Relaxed structures: BaLaAu4

The outermost plane of Au on both faces of a (11-20) film of BaLaAu4 was replaced by Cu, Ag or Pt. The film has 18 atoms in its cell. They relaxed, at the in-plane lattice that an earlier step gave it.

A (11-20) film of BaLaAu4, about 7 Å thick (on the ordered crystal's own axes), relaxed in PBEsol:
18
Lattice="7.7938 0 0 0 8.2435 0 0 0 17.7618" pbc="T T F"
Au 2.437 1.388 6.472
Au 5.357 1.388 6.472
Au 2.437 6.856 6.472
Au 5.357 6.856 6.472
Ba 0 4.122 6.567
La 3.897 4.122 6.914
Ba 0 0 8.881
La 3.897 0 8.881
Au 1.996 2.717 8.881
Au 5.798 2.717 8.881
Au 1.996 5.526 8.881
Au 5.798 5.526 8.881
La 3.897 4.122 10.848
Ba 0 4.122 11.194
Au 2.437 1.388 11.289
Au 5.357 1.388 11.289
Au 2.437 6.856 11.289
Au 5.357 6.856 11.289

A (11-20) film of BaLaAu4, about 7 Å thick (on the ordered crystal's own axes), relaxed in r2SCAN:
18
Lattice="7.7938 0 0 0 8.2435 0 0 0 17.7618" pbc="T T F"
Au 2.396 1.398 6.4
Au 5.398 1.398 6.4
Au 2.396 6.845 6.4
Au 5.398 6.845 6.4
Ba 0 4.122 6.502
La 3.897 4.122 6.87
Ba 0 0 8.881
La 3.897 0 8.881
Au 2.018 2.704 8.881
Au 5.776 2.704 8.881
Au 2.018 5.54 8.881
Au 5.776 5.54 8.881
La 3.897 4.122 10.891
Ba 0 4.122 11.259
Au 2.396 1.398 11.362
Au 5.398 1.398 11.362
Au 2.396 6.845 11.362
Au 5.398 6.845 11.362

A (11-20) film of BaLaAu4, about 7 Å thick (on the ordered crystal's own axes), with Cu for the outermost Au, relaxed in PBEsol:
18
Lattice="7.7938 0 0 0 8.2435 0 0 0 17.8158" pbc="T T F"
Cu 2.656 1.265 6.67
Cu 5.138 1.265 6.67
Cu 2.656 6.978 6.67
Cu 5.138 6.978 6.67
Ba 0 4.122 6.784
La 3.897 4.122 6.963
Ba 0 0 8.908
La 3.897 0 8.908
Au 2.101 2.627 8.908
Au 5.693 2.627 8.908
Au 2.101 5.617 8.908
Au 5.693 5.617 8.908
La 3.897 4.122 10.853
Ba 0 4.122 11.031
Cu 2.656 1.265 11.146
Cu 5.138 1.265 11.146
Cu 2.656 6.978 11.146
Cu 5.138 6.978 11.146

A (11-20) film of BaLaAu4, about 7 Å thick (on the ordered crystal's own axes), with Cu for the outermost Au, relaxed in r2SCAN:
18
Lattice="7.7938 0 0 0 8.2435 0 0 0 17.8158" pbc="T T F"
Cu 2.653 1.263 6.62
Cu 5.14 1.263 6.62
Cu 2.653 6.981 6.62
Cu 5.14 6.981 6.62
Ba 0 4.122 6.699
La 3.897 4.122 6.931
Ba 0 0 8.908
La 3.897 0 8.908
Au 2.087 2.616 8.908
Au 5.707 2.616 8.908
Au 2.087 5.628 8.908
Au 5.707 5.628 8.908
La 3.897 4.122 10.885
Ba 0 4.122 11.117
Cu 2.653 1.263 11.195
Cu 5.14 1.263 11.195
Cu 2.653 6.981 11.195
Cu 5.14 6.981 11.195

A (11-20) film of BaLaAu4, about 7 Å thick (on the ordered crystal's own axes), with Ag for the outermost Au, relaxed in PBEsol:
18
Lattice="7.7938 0 0 0 8.2435 0 0 0 17.8158" pbc="T T F"
Ag 2.449 1.368 6.406
Ag 5.345 1.368 6.406
Ag 2.449 6.876 6.406
Ag 5.345 6.876 6.406
Ba 0 4.122 6.725
La 3.897 4.122 6.975
Ba 0 0 8.908
La 3.897 0 8.908
Au 2.097 2.647 8.908
Au 5.697 2.647 8.908
Au 2.097 5.596 8.908
Au 5.697 5.596 8.908
La 3.897 4.122 10.841
Ba 0 4.122 11.091
Ag 2.449 1.368 11.409
Ag 5.345 1.368 11.409
Ag 2.449 6.876 11.409
Ag 5.345 6.876 11.409

A (11-20) film of BaLaAu4, about 7 Å thick (on the ordered crystal's own axes), with Ag for the outermost Au, relaxed in r2SCAN:
18
Lattice="7.7938 0 0 0 8.2435 0 0 0 17.8158" pbc="T T F"
Ag 2.422 1.372 6.331
Ag 5.372 1.372 6.331
Ag 2.422 6.871 6.331
Ag 5.372 6.871 6.331
Ba 0 4.122 6.642
La 3.897 4.122 6.965
Ba 0 0 8.908
La 3.897 0 8.908
Au 2.079 2.625 8.908
Au 5.714 2.625 8.908
Au 2.079 5.618 8.908
Au 5.714 5.618 8.908
La 3.897 4.122 10.85
Ba 0 4.122 11.174
Ag 2.422 1.372 11.485
Ag 5.372 1.372 11.485
Ag 2.422 6.871 11.485
Ag 5.372 6.871 11.485

A (11-20) film of BaLaAu4, about 7 Å thick (on the ordered crystal's own axes), with Pt for the outermost Au, relaxed in PBEsol:
18
Lattice="7.7938 0 0 0 8.2435 0 0 0 17.8158" pbc="T T F"
Ba 0 4.122 6.581
Pt 2.492 1.379 6.69
Pt 5.301 1.379 6.69
Pt 2.492 6.865 6.69
Pt 5.301 6.865 6.69
La 3.897 4.122 6.805
Ba 0 0 8.908
La 3.897 0 8.908
Au 1.981 2.739 8.908
Au 5.813 2.739 8.908
Au 1.981 5.504 8.908
Au 5.813 5.504 8.908
La 3.897 4.122 11.011
Pt 2.492 1.379 11.126
Pt 5.301 1.379 11.126
Pt 2.492 6.865 11.126
Pt 5.301 6.865 11.126
Ba 0 4.122 11.235

A (11-20) film of BaLaAu4, about 7 Å thick (on the ordered crystal's own axes), with Pt for the outermost Au, relaxed in r2SCAN:
18
Lattice="7.7938 0 0 0 8.2435 0 0 0 17.8158" pbc="T T F"
Ba 0 4.122 6.489
Pt 2.456 1.397 6.658
Pt 5.338 1.397 6.658
Pt 2.456 6.847 6.658
Pt 5.338 6.847 6.658
La 3.897 4.122 6.766
Ba 0 0 8.908
La 3.897 0 8.908
Au 1.967 2.734 8.908
Au 5.827 2.734 8.908
Au 1.967 5.51 8.908
Au 5.827 5.51 8.908
La 3.897 4.122 11.05
Pt 2.456 1.397 11.158
Pt 5.338 1.397 11.158
Pt 2.456 6.847 11.158
Pt 5.338 6.847 11.158
Ba 0 4.122 11.327
